Relaxed structures: amorphous Zr50Ti28Pb22 oxide

A learned potential made each cell by melting and quenching, and DFT then relaxed it at 0 K.

A cell of the glass, with its volume free (O64Pb8Ti10Zr18), relaxed in r2SCAN+rVV10:
100
Lattice="11.1584 0 0 0 11.1584 0 0 0 11.1584" pbc="T T T"
O 8.872 3.364 0.179
O 1.305 7.399 0.263
Zr 5.89 0.744 0.449
Ti 10.453 7.349 0.617
O 10.415 9.222 0.582
O 5.408 10.013 0.61
Ti 8.243 5.327 0.798
Pb 3.275 3.207 0.986
O 10.174 5.377 1.011
Ti 0.38 4.187 1.116
O 6.204 6.544 1.063
O 3.828 8.017 1.108
O 3.883 5.536 1.244
O 8.723 7.166 1.316
O 2.019 10.461 1.39
Zr 9.301 1.869 1.482
O 7.311 1.372 1.765
Pb 6.952 8.465 1.987
O 10.612 0.425 2.11
O 4.574 0.768 2.123
O 7.164 4.358 2.056
Zr 2.416 6.866 2.093
Zr 3.812 9.921 2.099
O 1.548 4.966 2.173
O 10.759 3.033 2.428
O 0.234 7.392 2.415
Zr 0.354 9.639 2.363
Zr 5.371 5.371 2.69
O 4.802 3.348 2.782
O 2.208 1.982 2.987
O 2.214 8.697 3.238
Zr 6.877 2.721 3.371
O 9.787 8.971 3.394
Zr 0.424 1.544 3.642
O 3.828 6.466 3.734
O 4.981 9.034 3.69
Ti 3.841 1.588 3.816
O 8.76 2.247 3.767
O 6.375 6.861 3.833
O 8.847 5.606 4.137
O 0.629 10.714 4.119
Zr 10.298 7.043 4.154
O 3.357 11.046 4.288
O 5.756 1.706 4.718
O 6.332 4.379 4.704
Pb 8.344 9.894 4.666
Ti 4.757 7.687 4.832
O 0.356 5.47 4.874
Zr 2.077 9.701 5.141
O 3.388 2.71 5.248
Ti 7.525 6.261 5.314
Pb 9.733 3.834 5.49
O 8.749 7.74 5.5
O 0.47 8.06 5.55
O 11.153 1.789 5.608
Zr 5.074 3.3 5.988
O 3.502 8.526 6.054
O 6.084 7.434 6.3
O 9.755 10.131 6.325
Zr 1.29 6.291 6.437
O 3.252 5.833 6.471
O 7.95 5.33 6.802
O 1.479 10.434 6.912
Pb 7.134 0.559 7.024
Zr 10.925 0.5 7.187
O 10.417 6.305 7.252
Zr 10.278 8.402 7.401
O 5.468 1.949 7.523
O 5.329 4.479 7.611
O 9.194 1.358 8.029
Ti 6.617 8.087 8.023
O 6.443 9.83 8.035
O 1.181 7.83 8.128
O 1.456 5.213 8.215
O 8.437 7.788 8.284
Pb 2.998 9.195 8.297
Zr 3.631 5.257 8.379
O 0.826 1.493 8.57
Zr 8.988 5.48 8.57
O 10.483 9.955 8.776
O 3.157 3.378 8.916
O 7.636 3.665 8.856
O 10.195 3.821 8.901
Zr 5.672 3.072 9.215
Zr 1.1 3.369 9.236
O 5.663 7.524 9.46
Ti 8.787 2.415 9.559
O 3.165 6.83 9.661
Ti 1.195 6.618 9.77
O 7.066 1.451 9.924
O 10.458 6.89 9.924
O 5.01 4.951 10.14
Pb 8.779 9.98 10.18
O 7.945 5.743 10.294
Pb 0.735 0.249 10.635
O 4.704 2.035 10.72
O 1.227 4.937 10.653
O 9.559 0.916 10.786
Ti 4.789 6.625 10.915
O 0.729 2.573 11.142

A cell of the glass, with its volume free (O64Pb8Ti10Zr18), relaxed in r2SCAN+rVV10:
100
Lattice="11.2846 0 0 0 11.2846 0 0 0 11.2846" pbc="T T T"
Zr 7.124 0.828 0.011
Zr 6.626 5.811 0.187
Zr 9.173 3.618 0.261
O 0.091 10.911 0.314
O 10.147 5.313 0.61
O 5.488 1.704 0.697
O 11.077 2.482 0.653
O 2.315 5.776 0.683
O 7.259 3.926 0.832
Pb 2.786 8.87 0.843
Zr 0.442 6.353 1.049
O 5.06 8.358 1.025
O 8.681 1.49 1.11
Pb 9.676 9.314 1.057
O 6.779 10.329 1.253
O 5.355 5.211 1.788
Ti 0.019 0.868 1.901
O 4.015 10.598 2.006
O 7.723 6.217 2.164
O 0.204 8.109 2.229
Ti 5.59 9.642 2.47
O 1.571 0.363 2.626
O 9.114 3.658 2.554
O 9.918 11.073 2.629
Ti 8.77 1.781 2.938
Zr 6.897 4.281 2.88
O 0.364 5.6 3.041
O 7.011 2.282 3.279
Pb 4.305 6.37 3.337
O 8.626 8.828 3.272
O 10.755 1.989 3.381
O 6.087 8.003 3.49
Ti 3.051 11.013 3.579
Ti 7.972 7.209 3.667
Ti 10.112 4.847 3.77
Ti 0.161 7.597 3.998
O 6.344 10.535 3.993
O 3.889 1.175 4.109
O 4.012 9.307 4.144
O 9.827 6.684 4.286
O 8.206 4.929 4.44
O 5.677 4.894 4.577
O 8.761 1.008 4.676
Zr 9.261 10.237 4.694
Pb 2.583 2.95 4.786
O 10.896 9.055 4.84
O 1.831 7.441 4.891
O 10.746 3.998 5.2
O 2.08 10.394 5.151
Pb 5.984 1.191 5.254
Zr 10.47 1.941 5.537
O 7.322 7.264 5.465
Zr 6.096 9.052 5.452
Ti 2.942 8.674 5.579
O 1.134 1.639 5.993
Zr 7.077 5.335 6.097
O 7.902 9.813 6.082
O 4.486 7.701 6.217
O 10.495 11.211 6.227
O 3.944 2.593 6.39
O 5.026 10.399 6.655
Zr 1.172 10.987 6.869
O 9.363 2.29 7.201
O 8.902 5.126 7.269
O 6.61 3.616 7.369
O 2.426 9.155 7.37
Pb 0.101 4.883 7.505
O 6.513 6.43 7.785
O 11.216 7 7.929
Zr 4.731 3.187 8.016
O 3.858 5.022 8.01
Zr 4.638 6.913 8.174
Pb 9.217 0.045 8.325
O 2.378 0.358 8.322
Zr 8.382 3.515 8.489
Zr 4.114 10.529 8.453
O 0.175 10.028 8.623
O 4.842 1.255 8.774
Pb 8.61 6.998 8.77
Zr 1.099 8.15 9
O 5.127 8.738 8.997
O 11.274 1.213 9.166
O 2.736 6.97 9.255
O 10.198 3.583 9.649
O 1.515 4.063 9.675
O 7.903 2.132 9.923
O 7.999 5.011 9.99
Ti 1.067 11.144 10.034
O 4.154 3.375 10.09
O 2.384 9.769 10.085
O 7.615 10.501 10.117
Ti 0.487 2.66 10.216
Zr 3.149 5.178 10.244
O 5.055 6.071 10.231
O 4.821 10.81 10.476
Zr 4.048 1.447 10.724
Zr 6.181 9.154 10.741
O 1.987 1.38 10.839
O 0.335 7.731 10.806
O 7.444 7.599 10.873

A cell of the glass, with its volume free (O64Pb8Ti10Zr18), relaxed in r2SCAN+rVV10:
100
Lattice="10.9637 0 0 0 10.9637 0 0 0 10.9637" pbc="T T T"
O 7.742 5.532 0.17
O 10.297 4.477 0.282
O 9.837 7.377 0.277
O 6.661 7.866 0.362
O 1.9 10.039 0.489
O 2.922 7.746 0.894
Ti 4.395 2.948 1.109
O 8.915 0.175 1.321
Zr 7.192 1.382 1.264
Ti 8.852 4.654 1.362
O 5.806 10.545 1.413
O 4.717 4.78 1.485
O 3.395 1.255 1.587
O 0.8 1.198 1.708
O 8.268 3.005 1.729
O 2.561 3.61 1.897
O 0.973 5.996 1.873
Ti 2.092 8.961 2.051
Zr 2.992 5.803 2.235
O 0.225 9.281 2.232
O 5.493 2.263 2.44
Zr 10.169 0.011 2.843
Ti 2.003 2.158 2.768
O 9.06 5.47 2.95
O 4.754 6.935 3.035
O 3.374 9.859 2.957
Pb 7.19 8.215 3.121
Zr 4.872 0.372 3.188
O 7.137 0.663 3.295
O 2.196 7.624 3.429
Pb 10.802 7.061 3.574
Pb 5.879 4.819 3.747
O 9.07 9.605 3.918
O 3.226 1.54 4.14
O 0.826 2.742 4.141
O 3.048 4.976 4.074
Zr 3.959 8.241 4.318
O 5.628 9.527 4.306
O 9.404 1.363 4.598
O 0.372 10.877 4.644
Ti 7.511 1.221 4.937
O 7.067 6.594 4.855
Pb 9.37 4.164 5.003
O 5.504 1.031 5.25
O 7.348 3.002 5.272
Ti 0.261 1.612 5.398
O 0.894 5.83 5.625
O 4.856 3.786 5.686
Ti 2.556 5.246 5.82
O 3.679 6.895 5.807
Zr 9.785 9.746 5.802
O 3.517 9.82 5.779
Zr 3.639 2.146 6.06
O 9.174 7.946 6.279
O 7.691 10.78 6.313
O 0.762 9.073 6.393
Zr 5.47 10.301 6.486
O 1.595 0.952 6.651
O 2.29 3.536 6.694
O 8.149 4.883 6.849
Zr 7.501 6.862 6.774
O 5.897 8.277 6.864
O 10.458 2.338 6.986
Ti 2.119 10.069 6.995
Zr 6.337 3.782 7.064
O 4.13 0.742 7.459
Pb 0.183 7.002 7.577
O 5.887 5.741 7.729
Zr 4.367 7.146 7.727
O 9.935 10.645 7.655
O 2.97 5.682 7.862
O 6.966 2.046 8.045
O 2.913 8.666 7.959
O 4.593 3.238 8.197
Ti 0.15 1.153 8.308
O 6.063 10.461 8.449
Zr 8.088 0.225 8.511
O 8.487 6.764 8.728
Zr 2.478 3.981 8.945
O 0.55 4.913 8.952
O 1.497 10.691 8.958
Pb 9.448 3.87 9.082
Zr 5.188 1.508 9.231
O 9.605 1.378 9.408
O 1.176 2.275 9.426
O 4.68 8.112 9.646
O 8.093 9.312 9.736
O 1.089 7.76 9.805
Zr 2.773 8.887 9.994
O 4.045 10.829 10.16
O 6.967 0.618 10.307
O 3.487 2.522 10.309
Ti 8.262 7.355 10.384
Zr 6.019 9.642 10.526
O 2.569 5.177 10.624
Pb 5.529 5.794 10.596
Zr 2.204 0.976 10.803
Zr 0.712 5.991 10.823
Pb 10.347 9.673 10.755
O 5.869 2.697 10.942

A cell of the glass, with its volume free (O64Pb8Ti10Zr18), relaxed in r2SCAN+rVV10:
100
Lattice="11.2451 0 0 0 11.2451 0 0 0 11.2451" pbc="T T T"
Ti 8.968 8.917 0.061
Ti 0.938 6.711 0.177
Zr 8.637 1.616 0.26
O 10.507 5.59 0.538
O 1.959 5.342 0.721
Pb 3.297 1.205 0.951
O 10.349 10.055 0.991
O 5.865 6.464 1.222
Zr 0.419 3.794 1.338
O 6.409 10.001 1.431
O 7.371 2.91 1.473
Pb 5.471 4.136 1.55
O 10.01 2.686 1.616
O 8.883 7.794 1.593
Zr 1.29 9.476 1.571
O 3.231 9.942 1.69
O 0.343 7.617 1.771
Zr 6.809 8.038 1.995
O 8.453 0.678 2.129
O 1.601 2.672 2.513
Ti 10.149 6.417 2.513
O 4.886 0.634 2.728
O 8.738 5.237 2.71
O 0.674 11.101 2.718
O 0.177 5.099 2.937
Zr 9.934 10.752 2.93
Zr 6.685 0.008 3.232
Zr 8.496 2.772 3.168
O 5.126 8.409 3.205
O 8.049 9.63 3.389
O 1.874 8.845 3.614
Zr 3.749 9.952 3.633
O 6.602 4.196 3.764
O 7.195 7.15 4.002
Zr 1.127 1.474 4.113
Pb 2.216 4.918 4.093
O 10.221 1.169 4.175
O 7.247 1.624 4.236
O 10.089 7.295 4.202
O 2.839 0.444 4.255
Ti 7.772 5.326 4.314
O 10.392 9.691 4.715
Ti 0.681 8.135 4.803
O 9.053 3.905 4.852
Ti 5.317 7.507 4.887
O 5.516 10.724 4.951
Pb 4.625 1.68 5.086
Zr 8.474 8.64 5.153
O 1.539 3.092 5.315
O 4.571 6.008 5.375
O 1.326 6.581 5.397
O 3.971 8.708 5.469
O 8.284 10.484 6.017
O 0.954 0.429 6.095
Zr 10.149 0.074 6.169
O 6.494 8.277 6.179
O 7.721 5.543 6.275
O 1.18 9.05 6.338
O 3.754 0.161 6.826
O 9.542 1.877 6.787
Zr 8.913 3.76 6.862
Zr 5.119 9.805 6.897
O 8.964 7.955 7.043
Ti 2.129 10.496 7.047
Pb 3.204 6.416 7.368
Pb 1.16 2.722 7.594
Ti 7.672 6.746 7.659
O 10.614 4.223 7.836
O 7.24 3.244 7.914
Pb 10.999 7.828 8.052
O 3.487 9.201 8.071
O 10.219 10.621 8.099
O 2.536 4.356 8.241
Pb 7.959 0.436 8.254
O 6.066 6.88 8.484
O 6.256 10.136 8.54
O 1.499 10.65 8.739
O 8.767 5.886 8.822
Ti 7.028 3.355 9.71
O 0.589 6.213 9.657
Zr 10.313 4.791 9.81
O 3.653 6.06 9.975
Zr 11 10.768 10.031
Ti 2.581 4.493 10.125
O 10.247 8.655 10.084
Zr 3.025 9.731 10.058
O 8.759 3.469 10.323
O 10.263 1.256 10.354
O 6.858 1.633 10.357
Zr 5.468 6.706 10.403
O 0.672 3.624 10.489
O 6.101 4.672 10.488
O 4.345 11.185 10.503
O 4.711 8.643 10.564
Zr 6.119 10.167 10.641
O 8.304 10.655 10.708
O 3.561 3.244 10.779
O 7.224 8.249 10.924
O 1.853 8.31 11.041
O 1.5 10.854 11.179

A cell of the glass, with its volume free (O64Pb8Ti10Zr18), relaxed in r2SCAN+rVV10:
100
Lattice="11.0464 0 0 0 11.0464 0 0 0 11.0464" pbc="T T T"
Ti 0.445 0.451 0.176
O 0.198 4.984 0.164
O 9.871 7.157 0.206
O 5.778 8.264 0.202
Zr 3.992 3.083 0.316
O 4.496 5.346 0.301
Zr 3.887 7.546 0.313
O 4.197 1.052 0.543
Pb 6.688 10.845 0.455
Zr 9.176 5.331 0.586
O 10.669 2.077 0.833
O 8.127 3.182 0.763
O 8.261 9.098 1.07
O 0.35 9.97 1.23
O 1.939 7.256 1.348
Zr 1.015 3.558 1.477
O 3.349 9.584 1.495
O 8.306 0.624 1.817
O 1.841 1.313 1.794
Ti 9.097 2.235 1.944
O 5.295 3.135 1.994
O 2.911 4.101 1.977
Zr 6.714 7.917 2.036
Ti 3.446 0.296 2.08
O 7.987 6.243 2.17
O 4.708 7.084 2.246
O 9.909 4.254 2.281
Zr 9.569 9.943 2.401
O 6.158 9.869 2.528
Zr 4.621 5.047 2.562
Zr 1.663 8.815 2.697
O 10.795 8.589 3.282
O 10.38 0.662 3.37
O 4.533 1.077 3.36
O 0.85 2.99 3.483
O 8.246 2.726 3.615
O 2.211 10.696 3.631
Ti 1.014 1.209 3.733
O 6.409 4.552 3.682
Zr 8.506 4.917 3.673
O 8.345 9.048 3.83
Zr 6.128 2.359 3.851
O 6.194 7.668 4.129
O 2.519 7.852 4.194
O 9.914 6.275 4.325
O 4.034 5.604 4.426
Ti 6.444 9.656 4.391
Ti 4.239 7.553 4.641
O 6.77 0.518 4.822
O 4.66 9.434 4.911
Ti 9.482 7.966 4.981
Pb 3.726 0.316 5.513
Pb 0.918 5.511 5.491
O 1.301 1.353 5.652
Pb 9.999 2.707 5.678
O 5.424 2.883 5.704
O 8.405 4.482 5.736
Pb 5.88 5.289 5.86
O 10.71 8.912 5.862
O 7.118 9.444 6.157
O 8.686 7.183 6.426
O 4.339 7.217 6.494
Ti 7.364 0.17 6.696
O 8.755 1.385 6.832
O 1.648 7.185 6.907
O 10.552 5.15 7.45
Zr 8.576 5.483 7.498
Zr 0.809 8.985 7.457
O 2.432 10.264 7.494
O 5.94 0.77 7.591
O 1.929 4.315 7.584
Zr 1.509 1.194 7.711
O 10.974 10.891 7.726
Zr 5.182 2.655 7.811
Pb 5.742 8.489 7.831
O 4.574 4.685 7.907
Zr 2.988 6.049 7.918
O 3.436 1.836 8.143
O 7.097 4.016 8.208
O 8.264 10.434 8.247
O 6.975 6.671 8.409
O 11.016 2.32 8.452
Ti 9.512 0.646 8.594
Zr 0.507 4.232 9.103
O 10.908 8.285 9.076
O 4.31 6.93 9.317
O 8.211 1.734 9.523
O 1.696 5.98 9.491
O 9.348 4.421 9.57
Zr 5.737 5.437 9.563
Pb 3.581 10.46 9.615
Pb 8.702 8.542 9.775
O 1.639 0.461 9.881
O 5.543 3.184 9.944
Ti 7.77 3.354 9.9
O 2.418 8.523 10.171
O 10.016 10.993 10.286
O 2.063 3.231 10.669
O 7.318 5.316 10.745
Zr 0.785 7.294 10.676

A cell of the glass, with its volume free (O64Pb8Ti10Zr18), relaxed in r2SCAN+rVV10:
100
Lattice="11.0591 0 0 0 11.0591 0 0 0 11.0591" pbc="T T T"
Pb 9.892 3.602 0.04
O 8.674 9.962 0.08
O 4.724 7.086 0.339
O 9.672 1.251 0.481
Zr 5.56 9.062 0.483
O 3.644 9.907 0.515
O 8.473 5.601 0.638
Zr 6.439 5.923 0.731
O 0.1 10.13 0.739
Ti 0.707 8.423 0.827
Pb 4.145 2.92 1.186
O 8.033 3.101 1.372
O 0.403 6.439 1.432
Ti 9.589 6.734 1.503
O 7.473 0.529 1.693
O 6.912 7.62 1.822
O 5.502 4.636 1.91
O 2.002 0.985 2.043
Zr 9.379 10.599 1.975
O 9.727 8.471 2.219
O 1.971 8.701 2.157
Zr 3.293 10.64 2.331
O 4.785 1.182 2.402
O 5.461 9.785 2.455
O 10.661 3.61 2.646
O 2.539 5.653 3.14
Ti 6.335 0.439 3.186
Zr 8.676 3.092 3.164
O 9.698 6.105 3.247
O 9.656 1.242 3.271
O 4.754 7.349 3.339
Zr 0.56 5.311 3.394
Ti 6.398 8.371 3.464
O 7.805 10.125 3.62
Zr 2.748 7.627 3.73
Pb 0.842 1.666 3.809
O 10.51 10.085 3.918
O 7.315 1.73 4.241
Pb 5.074 5.155 4.179
O 3.123 9.809 4.243
O 7.866 7.583 4.319
Zr 9.92 8.068 4.291
O 0.738 7.196 4.407
O 7.869 4.429 4.562
O 5.485 0.009 4.814
Zr 9.053 0.16 5.039
O 0.538 4.117 5.109
O 5.86 8.549 5.274
O 4.574 2.763 5.423
O 3.265 7.711 5.722
O 9.22 9.245 5.941
Zr 4.288 9.616 5.95
O 3.223 5.064 5.953
O 10.11 1.65 6.096
Zr 6.005 1.472 6.181
Ti 8.036 4.964 6.25
O 9.177 6.474 6.188
Zr 7.572 8.064 6.382
O 7.806 0.536 6.591
Ti 3.379 3.398 6.593
Ti 0.284 3.464 6.735
O 1.871 2.298 6.885
O 6.623 6.145 6.856
O 4.562 0.26 7.038
O 7.098 3.307 7.049
O 9.549 4.018 7.178
Zr 2.481 6.56 7.16
Pb 0.619 9.719 7.159
O 0.735 7.514 7.447
O 6.058 9.135 7.617
O 1.167 4.786 7.696
Zr 8.801 1.988 7.812
O 2.93 9.258 7.786
O 4.201 3.427 8.209
Pb 10.228 6.208 8.339
O 6.246 1.394 8.418
O 8.101 7.688 8.357
O 3.849 6.546 8.606
Ti 5.419 10.769 8.743
O 10.717 1.908 8.814
Zr 5.847 7.304 8.823
O 10.087 9.458 8.886
Zr 6.114 3.486 8.988
O 8.565 0.539 9.21
Pb 2.137 1.965 9.216
O 3.816 0.299 9.436
O 1.338 10.821 9.361
O 8.12 3.053 9.592
O 4.704 8.928 9.58
Ti 2.893 9.708 9.6
O 6.165 5.385 9.77
Ti 8.792 8.609 9.914
Zr 10.423 0.121 9.998
O 6.957 7.907 10.438
O 1.837 8.198 10.452
O 6.233 10.742 10.477
Pb 2.888 6.145 10.713
O 5.779 2.561 10.759
O 10.039 7.642 10.832
Zr 7.514 1.305 10.868
